Relaxed surfaces of HgSn3Li4F18 (R-3)

Miller indices refer to the conventional cell with roughly a = 4.9 Å, c = 43.1 Å. A slab's termination, or an adsorbate's site, needn't be the most stable one. Unless it was free, the lattice is the bulk crystal's, which may come from another functional.

A (01-12) slab (54 F, 3 Hg, 12 Li and 9 Sn atoms), relaxed in r2SCAN+rVV10:
78
Lattice="4.937 0 0 0 14.6268 0 0 0 27.5004" pbc="T T F"
F 1.711 2.069 7.058
F 3.438 4.232 7.585
Li 0.041 5.265 7.921
F 1.542 6.483 8.017
F 4.155 1.681 8.393
F 3.383 8.557 8.409
Sn 2.516 2.833 8.608
Li 4.91 9.674 8.725
F 1.485 10.906 8.799
F 0.913 3.964 8.977
F 3.224 13.053 9.106
F 4.079 6.104 9.4
Hg 4.845 0.024 9.573
Sn 2.47 7.249 9.562
F 1.82 1.315 9.717
F 0.886 8.433 9.811
F 4.022 10.586 10.141
F 3.294 3.605 10.284
Sn 2.405 11.712 10.326
F 0.843 12.939 10.547
Li 0.001 4.732 10.561
F 1.667 5.878 10.75
F 3.269 8.141 11.153
Li 4.919 9.215 11.396
F 4.075 1.079 11.47
F 1.62 10.378 11.557
F 0.798 3.389 11.766
F 3.222 12.702 11.817
Li 2.471 4.481 11.902
F 4.129 5.586 12.179
F 0.798 7.873 12.587
F 1.577 0.902 12.651
Li 2.462 8.945 12.756
Sn 4.924 2.038 12.959
F 4.103 10.075 12.968
F 3.309 3.155 13.166
F 0.708 12.362 13.377
F 1.609 5.346 13.54
Sn 0 6.48 13.75
Hg 2.468 13.794 13.75
F 3.328 7.614 13.961
F 4.229 0.599 14.124
F 1.628 9.805 14.334
F 0.834 2.886 14.532
Sn 0.013 10.922 14.541
Li 2.475 4.016 14.744
F 3.36 12.058 14.85
F 4.139 5.088 14.913
F 0.808 7.374 15.321
Li 2.466 8.479 15.599
F 1.715 0.258 15.683
F 4.139 9.572 15.734
F 3.317 2.582 15.943
F 0.862 11.882 16.03
Li 0.018 3.746 16.104
F 1.668 4.82 16.347
F 3.27 7.082 16.75
Li 4.936 8.229 16.939
F 4.094 0.021 16.954
Sn 2.532 1.249 17.174
F 1.643 9.356 17.217
F 0.915 2.374 17.359
F 4.051 4.527 17.69
F 3.117 11.646 17.783
Sn 2.467 5.711 17.938
Hg 0.092 12.937 17.927
F 0.858 6.857 18.101
F 1.713 14.534 18.394
F 4.024 8.997 18.524
F 3.452 2.054 18.702
Li 0.027 3.286 18.776
Sn 2.421 10.127 18.892
F 1.554 4.404 19.092
F 0.782 11.28 19.108
F 3.395 6.477 19.483
Li 4.896 7.695 19.579
F 1.499 8.728 19.916
F 3.226 10.892 20.442

A (0001) slab (18 F, 1 Hg, 4 Li and 3 Sn atoms), relaxed in r2SCAN+rVV10 with the first 10 atoms held:
26
Lattice="4.937 0 0 -2.4685 4.2756 0 0 0 28.613" pbc="T T F"
Li 0 0 11.646
Li 0 2.85 11.632
F 1.665 0.017 12.746
F 4.09 1.434 12.746
F 1.651 2.825 12.746
Sn 2.468 1.425 13.882
F 3.306 0.09 15.067
F 0.894 1.368 15.067
F 3.206 2.818 15.067
Hg 0 2.85 16.559
Li 0 0 7.714
F 1.695 0.067 8.196
F 4.032 1.435 8.196
F 1.679 2.774 8.196
Sn 2.468 1.425 9.384
F 3.289 0.026 10.526
F 0.846 1.415 10.526
F 3.27 2.835 10.526
F 1.581 0.07 18.046
F 4.086 1.334 18.046
F 1.739 2.871 18.046
Sn 0 0 19.228
F 0.766 1.37 20.408
F -1.665 2.928 20.408
F 0.9 4.254 20.408
Li 2.468 1.425 20.863

A (10-11) slab (54 F, 3 Hg, 12 Li and 9 Sn atoms), relaxed in r2SCAN+rVV10 with the first 28 atoms held:
78
Lattice="4.937 0 0 -2.4685 14.417 0 0 0 26.8216" pbc="T T F"
F 0.818 4.215 11.172
F 4.199 1.904 11.395
Hg 2.468 0.423 11.575
F -1.731 13.358 11.754
F 1.651 11.047 11.977
Li 0 9.937 12.062
F 3.274 8.843 12.196
F 1.659 6.566 12.424
Li 0 5.453 12.507
F 3.272 4.36 12.633
F 1.631 2.057 12.935
F 0.894 13.501 13.197
Sn 2.468 12.316 13.257
F -0.847 11.185 13.361
F 0.853 8.981 13.591
Sn 2.468 7.842 13.702
F -0.853 6.704 13.813
F 0.847 4.5 14.042
Sn 2.468 3.369 14.146
F 4.043 2.184 14.206
F -1.631 13.628 14.469
F 1.665 11.325 14.771
Li 0 10.232 14.897
F 3.278 9.119 14.98
F 1.663 6.842 15.208
Li 0 5.748 15.342
F 3.286 4.638 15.427
F 1.731 2.327 15.649
F 1.289 0.89 6.391
Hg 2.207 14.325 7.096
F 0.676 12.937 7.412
F -1.007 10.753 7.704
F 0.886 8.357 7.961
Li 2.406 9.534 7.984
F -0.953 6.244 8.179
F 0.903 3.916 8.418
Li 2.463 5.03 8.431
F 4.09 1.695 8.62
F -1.628 13.163 8.913
Sn -0.131 11.928 9.008
F 1.5 10.805 9.05
F 3.333 8.63 9.348
Sn -0.02 7.423 9.439
F 1.589 6.274 9.584
F 3.352 4.089 9.8
F 1.587 1.716 9.941
Sn 0.029 2.925 9.87
F 0.807 13.218 10.148
F -0.866 10.927 10.543
F 0.795 8.712 10.719
Li 2.442 9.807 10.692
F -0.82 6.447 10.968
Li 2.467 5.311 11.112
Hg -0.063 0.805 15.849
F 0.661 13.794 16.06
F -0.827 11.48 16.246
Li 2.471 10.418 16.3
F 0.811 9.195 16.431
Li 2.492 5.963 16.664
F -0.775 6.897 16.73
F 0.954 4.748 16.828
F 4.138 2.542 17.233
F -1.691 13.895 17.432
F 1.524 11.537 17.606
Sn -0.072 12.758 17.602
F 3.331 9.361 17.814
Sn 0.022 8.256 17.976
F 1.61 7.031 18.054
Sn 0.216 3.777 18.344
F 3.438 4.717 18.541
F 0.762 13.93 18.854
F 1.284 2.361 18.989
Li 2.428 10.645 18.975
F -0.966 11.693 19.001
F 0.955 9.394 19.26
F -0.878 7.287 19.437
Li 2.539 6.159 19.455
F 0.965 4.979 19.687

A (11-20) slab (90 F, 5 Hg, 20 Li and 15 Sn atoms), relaxed in r2SCAN+rVV10:
130
Lattice="8.5511 0 0 2.8504 14.3464 0 0 0 27.3965" pbc="T T F"
F 5.843 3.538 7.2
F 5.669 8.26 7.236
F 4.737 13.178 7.51
F 6.786 10.809 7.788
F 7.371 1.368 8.006
F 4.209 5.982 8.079
F 7.197 6.039 8.062
F 3.923 10.649 8.089
F 4.53 1.154 8.247
Sn 5.688 7.094 8.748
Li 7.912 9.682 8.7
Hg 3.046 14.268 8.748
Sn 5.809 2.485 8.785
Sn 5.386 11.762 8.758
Li 3.112 4.787 8.94
Li 8.349 4.893 8.905
Li 2.973 9.301 8.953
F 6.872 12.888 9.393
F 1.426 3.819 9.517
F 10.03 8.213 9.536
F 9.946 12.738 9.539
F 4.389 3.647 9.64
F 7.159 3.705 9.636
F 7.062 8.322 9.59
F 4.312 8.254 9.66
F 4.192 12.849 9.95
F 2.659 1.495 10.238
F 8.528 10.52 10.312
F 5.646 10.551 10.326
F 2.818 5.971 10.445
F 5.721 5.981 10.407
F 8.6 6.004 10.438
F 5.964 1.429 10.457
F 8.603 1.488 10.456
F 2.749 10.466 10.464
Hg 4.261 0.068 11.03
Sn 1.415 2.689 11.196
Sn 1.441 7.17 11.226
Li 7.097 9.405 11.231
Sn 9.904 11.664 11.197
Li 4.34 4.877 11.267
Li 7.101 4.883 11.275
Li 4.304 9.426 11.266
F 2.838 3.799 11.998
F 8.596 3.828 12.043
F 2.83 8.31 12.047
F 8.592 8.329 12.004
F 2.692 12.849 12.008
F 8.532 12.84 11.954
F 5.707 3.806 12.131
F 5.708 8.324 12.093
F 5.689 12.961 12.155
F 1.51 1.493 12.756
F 1.434 6.032 12.849
F 9.921 10.537 12.828
F 4.323 1.483 12.869
F 7.091 1.515 12.896
F 4.303 6.019 12.901
F 7.109 6.029 12.906
F 4.31 10.57 12.872
F 7.103 10.561 12.854
Hg 0 0 13.698
Sn 5.683 2.624 13.72
Li 2.861 4.911 13.699
Li 8.561 4.901 13.715
Sn 5.701 7.173 13.698
Li 2.84 9.445 13.681
Li 8.54 9.435 13.698
Sn 5.719 11.723 13.677
F 4.299 3.785 14.542
F 7.091 3.776 14.525
F 4.293 8.317 14.49
F 7.099 8.327 14.496
F 9.967 8.315 14.547
F 4.31 12.831 14.5
F 7.078 12.863 14.528
F 1.48 3.809 14.568
F 9.892 12.853 14.641
F 5.713 1.386 15.242
F 5.694 6.023 15.304
F 8.572 6.036 15.349
F 5.695 10.54 15.265
F 2.869 1.507 15.442
F 8.709 1.497 15.389
F 2.809 6.017 15.393
F 2.805 10.519 15.353
F 8.564 10.547 15.398
Li 7.098 4.92 16.131
Li 4.3 9.463 16.121
Li 7.062 9.47 16.129
Sn 1.497 2.682 16.199
Li 4.305 4.941 16.166
Sn 9.96 7.176 16.17
Sn 9.987 11.658 16.2
Hg 7.14 14.278 16.366
F 8.653 3.881 16.933
F 2.799 12.859 16.94
F 5.438 12.917 16.94
F 2.802 8.343 16.959
F 5.681 8.365 16.989
F 8.583 8.376 16.951
F 2.874 3.827 17.084
F 5.756 3.795 17.071
F 8.742 12.851 17.158
F 7.21 1.497 17.446
F 7.089 6.092 17.737
F 4.339 6.025 17.807
F 4.243 10.641 17.761
F 7.013 10.699 17.756
F 1.455 1.608 17.857
F 1.372 6.133 17.861
F 9.975 10.528 17.879
F 4.53 1.458 18.003
Li 8.428 5.045 18.444
Li 3.053 9.453 18.492
Li 8.289 9.56 18.456
Hg 8.356 0.078 18.649
Sn 6.015 2.585 18.638
Sn 5.714 7.252 18.648
Sn 5.593 11.862 18.612
Li 3.49 4.665 18.697
F 6.872 13.192 19.149
F 7.478 3.697 19.307
F 4.204 8.308 19.334
F 7.193 8.364 19.317
F 4.031 12.978 19.39
F 4.615 3.537 19.608
F 6.664 1.168 19.886
F 5.733 6.086 20.161
F 5.558 10.809 20.196
